Relaxed structures from a DFT study of these cases:
- tetraisopropoxohafnium adsorbed on amorphous MoO3 with 4.1 OH per nm² (a model of molybdenum's native oxide)
- the reaction O-H* + Hf(OiPr)4 → O-Hf(OiPr)3* + iPrOH (Hf(OiPr)4 = tetraisopropoxohafnium) on amorphous MoO3 with 4.1 OH per nm² (a model of molybdenum's native oxide)
- the reaction Hf(OiPr)4 → Hf(OiPr)3* + OiPr* (Hf(OiPr)4 = tetraisopropoxohafnium) on amorphous MoO3 with 4.1 OH per nm² (a model of molybdenum's native oxide)

They can include metastable forms and reference structures, such as a clean host or a free molecule. Learned potentials proposed many of the starting structures, and made any amorphous part.

A slab (C12H34HfMo24O79), relaxed in r2SCAN+rVV10 with the first 43 atoms held:
150
Lattice="13 0 0 -6.5 11.2583 0 0 0 35" pbc="T T F"
O -2.15 4.494 6
O -0.95 9.185 7.228
O 8.567 1.091 7.396
Mo -2.117 4.834 7.626
O -1.539 6.527 7.747
O 6.435 5.624 7.984
O 9.152 5.327 8.115
O -0.499 4.086 8.322
O 10.257 3.019 8.43
O 5.812 8.746 8.506
O 2.169 2.164 8.592
O 3.189 4.625 8.637
Mo -1.074 8.255 8.609
O 0.763 7.199 8.722
Mo 8.962 1.84 8.828
O 2.924 8.847 8.979
O 7.749 3.328 9.081
Mo 7.602 5.463 9.164
O -2.623 8.65 9.317
O 4.824 2.537 9.488
Mo 2.947 3.269 9.6
O 0.022 9.267 9.84
O 9.829 0.616 9.915
O -0.38 1.605 9.936
O 7.693 7.056 9.885
Mo 1.635 8.255 9.87
Mo -0.29 3.282 9.985
O -5.095 9.765 10.029
O 7.378 1.193 10.089
Mo 6.277 8.704 10.109
O -2.503 11.09 10.23
Mo 6.331 2.698 10.397
O 1.331 3.843 10.587
O 6.424 4.612 10.554
O -1.199 6.78 10.633
O 5.244 7.024 10.683
O 5.21 9.742 10.908
Mo -3.538 9.984 10.949
O 9.081 5.018 10.977
O -1.529 3.874 11.064
O 2.178 7.141 11.236
O 3.85 4.557 11.278
O 2.118 9.838 11.312
O 3.026 2.052 11.446
Mo 9.041 0.246 11.627
O 9.131 2.433 11.682
Mo 4.908 5.763 11.89
O -2.692 8.6 11.997
O 5.988 2.465 12.06
Mo 9.686 4.032 12.256
Mo -1.524 7.218 12.257
O 7.162 8.262 12.338
O -4.081 10.902 12.34
O 10.347 0.18 12.662
O 0.122 7.718 12.82
O 7.575 0.547 12.854
O -2.146 5.716 12.911
O 0.844 2.024 13.029
Mo 2.759 1.713 13.141
O 6.124 5.173 13.109
O 3.898 6.669 13.075
Mo 1.943 7.029 13.213
O 4.597 0.765 13.562
O 11.099 3.16 13.627
O 8.588 4.359 13.568
O 1.467 5.525 13.792
O 3.331 3.12 13.857
Mo 6.306 1.218 13.975
Mo 7.131 8.363 14.076
Mo -0.517 2.191 14.281
O -2.088 7.881 14.532
O 2.167 8.111 14.524
O 6.563 2.897 14.616
O 5.679 9.188 14.636
O -4.514 9.243 14.696
H -2.088 4.338 14.824
O 7.316 6.711 14.847
H -2.22 10.749 14.765
O 11.888 0.667 14.905
O 2.204 0.777 14.87
Mo 6.849 4.799 14.908
H 2.855 9.401 15.095
O 6.595 0.291 15.344
O 3.344 10.208 15.435
O 0.064 3.048 15.607
O -2.208 4.922 15.617
O -2.4 10.433 15.675
O 5.454 4.992 15.811
Mo -2.39 8.482 16.123
O 8.124 4.564 16.169
Mo 4.942 10.304 16.3
Mo -4.333 11.037 16.389
O -6.09 10.669 16.563
H 8.679 7.012 16.823
O -3.377 6.928 17.032
O -0.948 8.322 16.952
Mo 9.879 4.447 17.123
O 9.981 2.758 17.18
O 4.986 8.909 17.229
O -3.754 9.405 17.269
H 10.688 1.21 17.377
O 10.995 0.296 17.574
O 2.491 0.885 17.611
H 6.874 4.052 17.984
H 6.342 6.482 18.207
H 0.461 6.551 18.26
O -2.033 5.064 18.4
H -4.223 8.772 18.483
O 8.56 5.036 18.63
C 7.199 4.603 18.868
C 6.299 5.805 19.062
H 5.264 5.477 19.171
H 1.795 7.16 19.248
H -0.059 8.806 19.155
H 6.952 10.377 19.161
C 0.756 6.828 19.272
O -4.425 8.187 19.317
Hf -3.092 6.533 19.476
H 6.061 8.93 19.654
O -1.49 7.509 19.772
C -0.137 7.931 19.808
H 7.88 2.826 19.884
H 0.686 5.942 19.908
H 6.584 6.356 19.963
C 6.784 9.676 19.981
H -3.651 10.712 19.958
C 7.212 3.669 20.064
H 6.207 3.28 20.239
C -4.918 9.032 20.413
C -3.845 10.031 20.79
H 6.358 10.236 20.816
H 7.548 4.201 20.955
H -2.917 9.524 21.055
C 0.227 8.332 21.227
H 7.909 8.326 21.229
O 9.45 6.009 21.253
H 1.246 8.721 21.258
H -0.446 9.108 21.598
H -4.178 10.625 21.644
H 0.169 7.469 21.895
H -2.199 3.906 22.08
H -1.151 5.329 22.2
C -2.01 4.82 22.644
C -3.225 5.731 22.601
H -2.169 7.579 22.903
H 8.916 5.204 23.038
H -3.892 7.66 23.311
C -3.001 7.032 23.352
H -1.761 4.551 23.672
H -2.765 6.838 24.4

A slab (C12H34HfMo24O79), relaxed in r2SCAN+rVV10 with the first 43 atoms held:
150
Lattice="13 0 0 -6.5 11.2583 0 0 0 35" pbc="T T F"
O -2.15 4.494 6
O -0.95 9.185 7.228
O 8.567 1.091 7.396
Mo -2.117 4.834 7.626
O -1.539 6.527 7.747
O 6.435 5.624 7.984
O 9.152 5.327 8.115
O -0.499 4.086 8.322
O 10.257 3.019 8.43
O 5.812 8.746 8.506
O 2.169 2.164 8.592
O 3.189 4.625 8.637
Mo -1.074 8.255 8.609
O 0.763 7.199 8.722
Mo 8.962 1.84 8.828
O 2.924 8.847 8.979
O 7.749 3.328 9.081
Mo 7.602 5.463 9.164
O -2.623 8.65 9.317
O 4.824 2.537 9.488
Mo 2.947 3.269 9.6
O 0.022 9.267 9.84
O 9.829 0.616 9.915
O -0.38 1.605 9.936
O 7.693 7.056 9.885
Mo 1.635 8.255 9.87
Mo -0.29 3.282 9.985
O -5.095 9.765 10.029
O 7.378 1.193 10.089
Mo 6.277 8.704 10.109
O -2.503 11.09 10.23
Mo 6.331 2.698 10.397
O 1.331 3.843 10.587
O 6.424 4.612 10.554
O -1.199 6.78 10.633
O 5.244 7.024 10.683
O 5.21 9.742 10.908
Mo -3.538 9.984 10.949
O 9.081 5.018 10.977
O -1.529 3.874 11.064
O 2.178 7.141 11.236
O 3.85 4.557 11.278
O 2.118 9.838 11.312
O 2.903 2.066 11.508
Mo 8.997 0.255 11.625
O 9.007 2.459 11.714
Mo 4.926 5.748 11.889
O 5.976 2.446 12.049
O -2.608 8.659 12.016
Mo -1.448 7.274 12.246
Mo 9.663 4.023 12.278
O -4.141 10.868 12.343
O 7.034 8.151 12.399
O 10.272 0.219 12.701
O 0.224 7.811 12.703
O 7.492 0.466 12.847
O -2.156 5.849 12.988
O 6.071 5.031 13.122
O 3.938 6.68 13.069
Mo 2.622 1.677 13.186
Mo 2.003 7.164 13.215
O 0.762 1.981 13.328
O 11.162 3.115 13.3
O 4.525 0.768 13.426
O 8.629 4.434 13.633
Mo 6.185 1.107 13.933
O 3.234 3.029 13.973
O 1.508 5.74 13.956
Mo 7.305 8.236 14.112
O 2.317 8.362 14.404
O -3.98 8.485 14.381
Mo -0.653 2.483 14.492
O 6.529 2.77 14.6
O -1.352 7.928 14.71
H -3.418 5.938 14.78
O 7.008 6.628 14.899
O 6.358 9.52 14.865
O 2.352 0.555 14.98
Mo 6.692 4.664 14.95
H 3.231 9.447 15.034
O 6.323 0.113 15.309
O 12.025 0.96 15.307
O 3.783 10.176 15.449
O 0.122 3.608 15.51
O 10.527 3.242 15.681
O -3.267 6.21 15.704
H -1.576 10.477 15.723
O 5.275 4.805 15.806
Mo -2.528 7.972 15.941
O -2.376 10.002 16.043
O 7.93 4.388 16.271
Mo 5.225 10.441 16.507
Mo -4.148 10.979 16.54
H 3.066 6.044 16.646
H 0.715 6.829 16.691
H -0.755 4.456 16.818
Mo 9.726 4.024 17.01
O -4.2 8.963 16.985
O -5.896 10.988 16.987
H 2.543 8.475 17.11
H 1.986 4.78 17.235
O 5.393 8.988 17.329
O -1.472 4.722 17.428
O -1.753 7.535 17.399
H 8.027 8.574 17.415
C 2.399 5.763 17.465
C 1.297 6.795 17.627
O 3.049 0.724 17.684
H 10.456 1.069 17.737
O 10.961 0.233 17.807
H 7.29 6.66 17.769
C 1.851 8.183 17.9
H 1.047 8.92 17.947
O 9.446 2.685 18.014
H 2.987 5.692 18.384
O 9.534 5.438 18.462
O 0.433 6.415 18.68
H -0.45 2.542 18.783
H 7.737 4.486 18.83
C 7.46 6.604 18.848
H 2.387 8.19 18.853
H -1.261 9.764 18.976
H 0.939 3.554 19.228
C 8.275 5.372 19.191
Hf -1.397 6.07 19.18
H 7.982 7.496 19.203
H 6.483 6.562 19.333
C 0.224 2.818 19.6
H -3.706 9.471 19.579
H 0.772 1.922 19.901
C -1.007 9.712 20.039
H -0.011 9.278 20.133
O -1.995 7.536 20.299
O -1.199 4.596 20.404
H -0.987 10.729 20.437
H 10.672 2.18 20.465
C -3.432 9.426 20.637
C 8.537 5.212 20.672
C -0.57 3.387 20.767
C -2.028 8.859 20.774
H 9.136 4.323 20.862
H -3.486 10.438 21.045
H 9.072 6.081 21.062
H 7.586 5.117 21.199
H -4.157 8.802 21.162
C 11.381 2.406 21.266
H 11.845 1.472 21.587
H 0.124 3.611 21.589
H -1.764 8.834 21.842
H 10.831 2.828 22.109

A slab (C12H34HfMo24O79), relaxed in r2SCAN+rVV10 with the first 43 atoms held:
150
Lattice="13 0 0 -6.5 11.2583 0 0 0 35" pbc="T T F"
O -2.15 4.494 6
O -0.95 9.185 7.228
O 8.567 1.091 7.396
Mo -2.117 4.834 7.626
O -1.539 6.527 7.747
O 6.435 5.624 7.984
O 9.152 5.327 8.115
O -0.499 4.086 8.322
O 10.257 3.019 8.43
O 5.812 8.746 8.506
O 2.169 2.164 8.592
O 3.189 4.625 8.637
Mo -1.074 8.255 8.609
O 0.763 7.199 8.722
Mo 8.962 1.84 8.828
O 2.924 8.847 8.979
O 7.749 3.328 9.081
Mo 7.602 5.463 9.164
O -2.623 8.65 9.317
O 4.824 2.537 9.488
Mo 2.947 3.269 9.6
O 0.022 9.267 9.84
O 9.829 0.616 9.915
O -0.38 1.605 9.936
O 7.693 7.056 9.885
Mo 1.635 8.255 9.87
Mo -0.29 3.282 9.985
O -5.095 9.765 10.029
O 7.378 1.193 10.089
Mo 6.277 8.704 10.109
O -2.503 11.09 10.23
Mo 6.331 2.698 10.397
O 1.331 3.843 10.587
O 6.424 4.612 10.554
O -1.199 6.78 10.633
O 5.244 7.024 10.683
O 5.21 9.742 10.908
Mo -3.538 9.984 10.949
O 9.081 5.018 10.977
O -1.529 3.874 11.064
O 2.178 7.141 11.236
O 3.85 4.557 11.278
O 2.118 9.838 11.312
O 3.026 2.049 11.459
Mo 9.046 0.246 11.624
O 9.089 2.448 11.71
Mo 4.911 5.76 11.885
O -2.722 8.584 11.979
O 5.987 2.458 12.06
Mo 9.67 4.043 12.284
Mo -1.51 7.238 12.257
O -4.098 10.894 12.342
O 7.038 8.233 12.384
O 10.337 0.182 12.677
O 7.556 0.514 12.826
O 0.159 7.751 12.766
O -2.143 5.757 12.939
O 0.854 2.077 13.036
O 6.108 5.099 13.114
O 3.928 6.679 13.068
Mo 2.747 1.691 13.151
Mo 1.969 7.143 13.209
O 4.599 0.709 13.525
O 11.099 3.135 13.507
O 8.603 4.4 13.62
O 3.366 3.067 13.892
Mo 6.293 1.154 13.952
O 1.523 5.714 13.978
Mo 7.037 8.361 14.118
Mo -0.513 2.324 14.263
O 2.266 8.369 14.361
O -1.86 8.01 14.453
O 6.569 2.831 14.64
O -4.466 9.05 14.693
O 5.693 9.323 14.722
H -2.232 10.669 14.739
O 2.222 0.72 14.865
O 11.971 0.809 14.946
Mo 6.707 4.717 14.914
O 7.067 6.707 14.888
H 2.93 9.61 15.063
O 6.581 0.19 15.294
O 0.068 3.319 15.522
O 3.377 10.391 15.495
O -2.413 10.354 15.647
O 5.293 4.876 15.776
H -0.826 4.704 15.857
H 8.431 6.858 15.983
Mo -2.536 8.386 15.999
O -1.552 5.346 16.058
O 7.987 4.62 16.224
O -3.641 6.798 16.295
Mo 4.965 10.499 16.386
Mo -4.292 11.013 16.419
O 10.197 2.966 16.555
H 1.109 7.085 16.568
O -6.065 10.768 16.628
Mo 9.879 4.638 16.767
H 2.816 6.661 16.791
H 10.738 1.487 17.19
C 1.976 7.213 17.22
O -1.298 8.137 17.157
H 2.237 8.273 17.248
O -3.817 9.317 17.215
H 8.166 0.266 17.357
O 4.947 9.159 17.39
O 11.013 0.597 17.533
H 5.798 0.98 17.532
O 2.652 0.853 17.604
H 0.294 5.163 18.012
H 8.051 1.869 18.105
C 7.817 0.809 18.236
H 1.968 4.613 18.176
C 6.325 0.614 18.422
O 9.897 4.897 18.433
O -0.459 10.488 18.514
C 1.203 5.259 18.611
C 1.656 6.708 18.613
H -3.384 8.806 18.633
H 8.36 0.444 19.112
O 0.636 7.508 19.19
H 2.545 6.812 19.25
Hf -0.758 8.798 19.325
O -2.886 8.419 19.417
H 8.709 6.929 19.513
C 5.784 1.329 19.648
H 5.963 2.403 19.571
H 0.989 4.917 19.625
H 4.71 1.164 19.742
C -3.789 7.592 20.223
H 7.655 9.088 20.18
H 6.278 0.955 20.548
H -2.21 6.182 20.622
C -4.783 8.501 20.909
C -2.946 6.775 21.17
O -0.679 9.18 21.204
H 7.505 7.906 21.484
H 1.91 8.897 21.605
H -4.266 9.182 21.587
H 9.415 6.079 21.715
H -2.436 7.42 21.887
H 1.473 10.583 21.935
C 1.408 9.559 22.312
C -0.05 9.158 22.465
H -0.095 8.127 22.847
H -0.782 11.097 23.042
H 1.93 9.509 23.269
C -0.805 10.071 23.415
H -1.847 9.761 23.499
H -0.357 10.052 24.411

A slab (C12H34HfMo24O79), relaxed in r2SCAN+rVV10 with the first 43 atoms held:
150
Lattice="13 0 0 -6.5 11.2583 0 0 0 35" pbc="T T F"
O -2.15 4.494 6
O -0.95 9.185 7.228
O 8.567 1.091 7.396
Mo -2.117 4.834 7.626
O -1.539 6.527 7.747
O 6.435 5.624 7.984
O 9.152 5.327 8.115
O -0.499 4.086 8.322
O 10.257 3.019 8.43
O 5.812 8.746 8.506
O 2.169 2.164 8.592
O 3.189 4.625 8.637
Mo -1.074 8.255 8.609
O 0.763 7.199 8.722
Mo 8.962 1.84 8.828
O 2.924 8.847 8.979
O 7.749 3.328 9.081
Mo 7.602 5.463 9.164
O -2.623 8.65 9.317
O 4.824 2.537 9.488
Mo 2.947 3.269 9.6
O 0.022 9.267 9.84
O 9.829 0.616 9.915
O -0.38 1.605 9.936
O 7.693 7.056 9.885
Mo 1.635 8.255 9.87
Mo -0.29 3.282 9.985
O -5.095 9.765 10.029
O 7.378 1.193 10.089
Mo 6.277 8.704 10.109
O -2.503 11.09 10.23
Mo 6.331 2.698 10.397
O 1.331 3.843 10.587
O 6.424 4.612 10.554
O -1.199 6.78 10.633
O 5.244 7.024 10.683
O 5.21 9.742 10.908
Mo -3.538 9.984 10.949
O 9.081 5.018 10.977
O -1.529 3.874 11.064
O 2.178 7.141 11.236
O 3.85 4.557 11.278
O 2.118 9.838 11.312
O 3.038 2.054 11.444
Mo 9.017 0.252 11.616
O 9.072 2.454 11.692
Mo 4.915 5.755 11.889
O -2.719 8.585 11.975
O 5.954 2.45 12.052
Mo 9.676 4.036 12.273
Mo -1.51 7.233 12.258
O -4.092 10.896 12.346
O 7.086 8.252 12.403
O 10.296 0.209 12.686
O 7.496 0.519 12.775
O 0.155 7.744 12.773
O -2.131 5.745 12.936
O 0.837 2.025 13.002
Mo 2.74 1.701 13.125
O 6.104 5.094 13.119
O 3.915 6.664 13.072
Mo 1.946 7.056 13.205
O 11.087 3.078 13.491
O 4.537 0.729 13.607
O 8.619 4.402 13.611
O 1.463 5.556 13.796
O 3.304 3.094 13.871
Mo 6.271 1.127 13.965
Mo 7.043 8.35 14.139
Mo -0.538 2.24 14.235
O -1.907 8.022 14.451
O 2.186 8.155 14.497
O 6.648 2.789 14.624
O 5.643 9.252 14.708
O -4.527 9.116 14.791
O 2.125 0.742 14.881
O 11.952 0.709 14.917
Mo 6.766 4.683 14.908
O 7.127 6.686 14.881
H -2.249 10.749 14.939
H 2.819 9.472 15.103
O 6.612 0.069 15.215
O 3.279 10.3 15.427
O 0.042 3.217 15.498
H -0.822 4.715 15.815
O 5.36 4.818 15.782
O -2.488 10.385 15.816
O -1.565 5.338 15.981
H 8.491 6.86 15.975
Mo -2.482 8.38 16.034
O 8.055 4.607 16.208
H 1.482 5.108 16.153
Mo 4.858 10.432 16.318
O -3.625 6.848 16.405
Mo -4.389 11.089 16.415
H 3.56 6.404 16.515
O 10.267 2.934 16.589
O -6.105 10.699 16.657
H 7.746 1.865 16.804
Mo 9.924 4.603 16.788
C 1.94 5.114 17.149
O -1.193 8.124 17.06
H 10.707 1.452 17.161
O 2.742 3.954 17.239
H 2.161 7.261 17.187
C 2.787 6.37 17.283
O 4.874 9.101 17.33
O 5.151 1.699 17.41
O -3.831 9.356 17.4
H -0.243 11.243 17.427
O 10.934 0.529 17.466
O 2.461 0.996 17.585
H -4.524 8.844 17.834
C 7.521 1.661 17.852
C 6.196 0.928 17.984
H 0.267 4.145 18.108
H 0.173 5.921 18.11
C 0.847 5.066 18.203
H 7.091 5.852 18.166
H 8.339 1.066 18.266
H 3.277 6.391 18.26
H 7.473 2.615 18.387
Hf 3.927 2.945 18.385
O 9.97 4.882 18.442
H 5.661 6.827 18.561
O 5.201 4.231 19.027
C 6.486 6.249 18.983
H 1.293 5.084 19.203
C 5.897 0.584 19.437
H 0.61 1.449 19.446
H 4.943 0.06 19.518
H 7.11 6.911 19.59
C 5.95 5.102 19.831
H 0.178 11.199 19.848
O 3.065 2.371 20.009
H 5.85 1.488 20.056
H 6.806 4.54 20.235
H -4.057 11.034 20.163
H 0.485 2.996 20.296
C 0.732 1.941 20.414
H 4.258 6.183 20.611
C 2.162 1.777 20.908
C 5.099 5.597 20.99
C 2.52 0.313 21.113
H 0.027 1.498 21.12
H 3.54 0.212 21.484
H 4.702 4.751 21.553
H 5.683 6.226 21.665
H -4.658 11.104 21.831
H 2.261 2.298 21.871

A slab (C9H26HfMo24O78), relaxed in r2SCAN+rVV10 with the first 43 atoms held:
138
Lattice="13 0 0 -6.5 11.2583 0 0 0 35" pbc="T T F"
O -2.151 4.494 6
O -0.95 9.185 7.228
O 8.567 1.091 7.396
Mo -2.117 4.834 7.626
O -1.539 6.527 7.747
O 6.435 5.624 7.984
O 9.152 5.327 8.115
O -0.499 4.087 8.322
O 10.257 3.019 8.429
O 5.813 8.746 8.506
O 2.169 2.164 8.592
O 3.189 4.625 8.637
Mo -1.074 8.255 8.609
O 0.763 7.199 8.722
Mo 8.963 1.84 8.828
O 2.924 8.847 8.979
O 7.749 3.328 9.081
Mo 7.602 5.463 9.164
O -2.623 8.65 9.317
O 4.824 2.537 9.488
Mo 2.947 3.269 9.6
O 0.022 9.267 9.84
O 9.829 0.616 9.915
O -0.38 1.605 9.936
O 7.693 7.056 9.885
Mo 1.635 8.255 9.87
Mo -0.291 3.282 9.985
O -5.095 9.765 10.029
O 7.378 1.193 10.089
Mo 6.277 8.704 10.109
O -2.503 11.09 10.23
Mo 6.331 2.698 10.397
O 1.331 3.843 10.587
O 6.424 4.612 10.554
O -1.199 6.78 10.633
O 5.244 7.024 10.683
O 5.21 9.742 10.908
Mo -3.538 9.984 10.949
O 9.081 5.018 10.977
O -1.529 3.874 11.064
O 2.178 7.141 11.236
O 3.85 4.557 11.278
O 2.118 9.838 11.312
O 3.042 2.061 11.474
Mo 9.035 0.249 11.625
O 9.087 2.449 11.705
Mo 4.909 5.761 11.888
O -2.714 8.586 11.978
O 5.988 2.46 12.059
Mo 9.679 4.041 12.276
Mo -1.514 7.225 12.264
O 7.082 8.253 12.349
O -4.088 10.899 12.343
O 10.339 0.187 12.662
O 0.152 7.745 12.775
O 7.567 0.526 12.857
O -2.121 5.72 12.922
O 0.85 2.012 13.027
O 6.114 5.116 13.094
O 3.906 6.666 13.076
Mo 2.758 1.671 13.152
Mo 1.939 7.049 13.205
O 4.608 0.745 13.547
O 11.114 3.092 13.49
O 8.621 4.394 13.621
O 1.455 5.546 13.784
O 3.307 3.052 13.941
Mo 6.307 1.202 13.977
Mo 7.033 8.376 14.081
Mo -0.523 2.247 14.242
O -1.938 7.903 14.455
O 2.178 8.133 14.515
O 6.587 2.886 14.621
O 5.608 9.25 14.649
O -4.575 9.234 14.671
H -2.189 10.635 14.728
O 7.14 6.72 14.825
O 2.213 0.664 14.875
O 11.95 0.707 14.889
Mo 6.772 4.79 14.911
H 2.793 9.451 15.086
O 6.585 0.278 15.348
O 3.264 10.283 15.4
O 0.072 3.209 15.52
O -2.388 10.326 15.632
H -0.817 4.665 15.813
O 5.352 4.931 15.774
O -1.53 5.299 16.061
Mo -2.368 8.352 16.076
O 8.028 4.638 16.237
H 2.204 5.033 16.201
Mo 4.857 10.413 16.254
Mo -4.331 10.849 16.335
O 10.211 2.898 16.428
O -3.496 6.783 16.551
O -6.071 10.644 16.555
H 1.57 6.596 16.748
Mo 9.909 4.557 16.77
H 8.677 7.069 16.96
O -0.993 8.206 17.014
H 10.735 1.431 17.06
C 2.099 5.694 17.062
O -3.78 9.256 17.159
H 6.63 2.389 17.341
O 4.882 9.1 17.289
O 10.983 0.531 17.41
H 3.096 5.978 17.409
O 2.612 0.776 17.585
H 0.325 4.755 17.82
C 1.333 5.002 18.17
C 6.933 2.084 18.345
H 5.9 4.659 18.279
H 6.789 1.006 18.433
O 9.942 4.668 18.448
H 7.996 2.302 18.468
O 1.965 3.767 18.482
Hf 2.888 2.21 19.009
H 0.698 6.776 19.201
O 4.756 2.458 19.254
C 6.25 4.335 19.262
C 6.116 2.828 19.387
H 7.293 4.636 19.382
C 1.226 5.847 19.425
H -0.159 0.309 19.609
H 2.223 6.095 19.798
H 5.653 4.84 20.024
H 0.678 5.316 20.204
H 6.441 2.516 20.388
H -5.597 10.382 20.395
H -0.329 2.66 20.547
O 2.077 1.461 20.562
C -6.281 11.213 20.573
H 5.871 10.847 21.154
C 0.928 1.083 21.303
C 0.032 2.29 21.51
H 0.577 3.092 22.009
H -0.834 2.026 22.121
H 1.282 0.72 22.277

A slab (C9H26HfMo24O78), relaxed in r2SCAN+rVV10 with the first 43 atoms held:
138
Lattice="13 0 0 -6.5 11.2583 0 0 0 35" pbc="T T F"
O -2.15 4.494 6
O -0.95 9.185 7.229
O 8.567 1.091 7.396
Mo -2.117 4.834 7.626
O -1.539 6.527 7.747
O 6.435 5.624 7.984
O 9.152 5.327 8.115
O -0.499 4.086 8.322
O 10.257 3.019 8.43
O 5.812 8.746 8.506
O 2.169 2.164 8.592
O 3.189 4.625 8.637
Mo -1.074 8.255 8.609
O 0.763 7.199 8.722
Mo 8.962 1.84 8.828
O 2.924 8.847 8.979
O 7.749 3.328 9.081
Mo 7.602 5.463 9.164
O -2.623 8.65 9.317
O 4.824 2.537 9.488
Mo 2.947 3.269 9.6
O 0.022 9.267 9.84
O 9.829 0.616 9.915
O -0.38 1.605 9.937
O 7.693 7.056 9.885
Mo 1.635 8.255 9.87
Mo -0.29 3.282 9.985
O -5.095 9.765 10.029
O 7.378 1.193 10.089
Mo 6.277 8.704 10.109
O -2.503 11.09 10.23
Mo 6.331 2.698 10.397
O 1.331 3.843 10.587
O 6.424 4.612 10.554
O -1.199 6.78 10.633
O 5.244 7.024 10.683
O 5.21 9.742 10.908
Mo -3.538 9.984 10.949
O 9.081 5.018 10.977
O -1.529 3.874 11.064
O 2.178 7.141 11.236
O 3.85 4.557 11.278
O 2.118 9.838 11.312
O 3.04 2.061 11.466
Mo 9.036 0.248 11.625
O 9.088 2.45 11.706
Mo 4.91 5.76 11.887
O -2.713 8.586 11.976
O 5.988 2.461 12.059
Mo 9.679 4.042 12.276
Mo -1.514 7.224 12.263
O -4.089 10.9 12.342
O 7.071 8.259 12.361
O 10.338 0.186 12.664
O 0.152 7.735 12.779
O 7.564 0.52 12.853
O -2.119 5.719 12.921
O 0.849 2.031 13.023
Mo 2.757 1.679 13.146
O 6.117 5.114 13.091
O 3.912 6.671 13.077
Mo 1.949 7.066 13.211
O 4.607 0.75 13.541
O 11.111 3.094 13.493
O 8.623 4.404 13.622
O 1.479 5.577 13.841
O 3.315 3.06 13.929
Mo 6.308 1.2 13.975
Mo 7.023 8.38 14.094
Mo -0.523 2.251 14.242
O -1.953 7.908 14.447
O 2.192 8.186 14.486
O 6.607 2.88 14.616
O -4.582 9.23 14.687
O 5.603 9.256 14.671
H -2.203 10.648 14.7
O 7.123 6.72 14.83
O 2.202 0.668 14.852
O 11.954 0.708 14.883
Mo 6.777 4.787 14.906
H 2.801 9.483 15.093
O 6.581 0.274 15.346
O 3.269 10.306 15.434
O 0.06 3.205 15.532
O -2.395 10.341 15.607
H -0.831 4.671 15.82
O 5.352 4.901 15.763
O -1.55 5.309 16.035
Mo -2.376 8.372 16.065
O 8.029 4.648 16.24
Mo 4.868 10.434 16.276
Mo -4.323 10.876 16.331
H 1.415 5.2 16.419
O 10.21 2.909 16.454
O -3.5 6.81 16.563
O -6.063 10.671 16.565
Mo 9.904 4.571 16.776
H 3.581 6.329 16.762
H 8.689 7.099 17
O -0.989 8.24 16.989
H 10.743 1.458 17.072
O -3.767 9.295 17.167
H 2.251 7.393 17.251
O 4.903 9.127 17.318
O 11.001 0.561 17.423
H 6.622 2.41 17.357
C 1.807 5.299 17.437
O 2.632 0.836 17.544
C 2.776 6.464 17.485
O 2.499 4.086 17.719
H 0.077 6.346 18.19
H 5.882 4.69 18.275
C 6.91 2.107 18.367
H 0.003 4.587 18.386
C 0.664 5.456 18.42
H 6.755 1.031 18.459
H 7.974 2.316 18.5
O 9.947 4.703 18.452
H 3.215 6.556 18.482
Hf 2.907 2.51 18.686
O 4.725 2.5 19.253
C 6.232 4.37 19.259
C 6.087 2.864 19.395
H 7.278 4.664 19.375
H 1.056 5.547 19.437
H -0.184 0.426 19.57
H -0.94 2.809 19.966
H 5.641 4.884 20.019
O 1.69 2.247 20.115
H 6.4 2.558 20.401
C 0.245 0.403 20.575
H -5.4 10.983 20.577
C 0.668 1.802 20.989
C -0.489 2.783 20.961
H -0.152 3.789 21.213
H 12.491 0.011 21.259
H -1.257 2.485 21.676
H 1.096 1.772 21.999
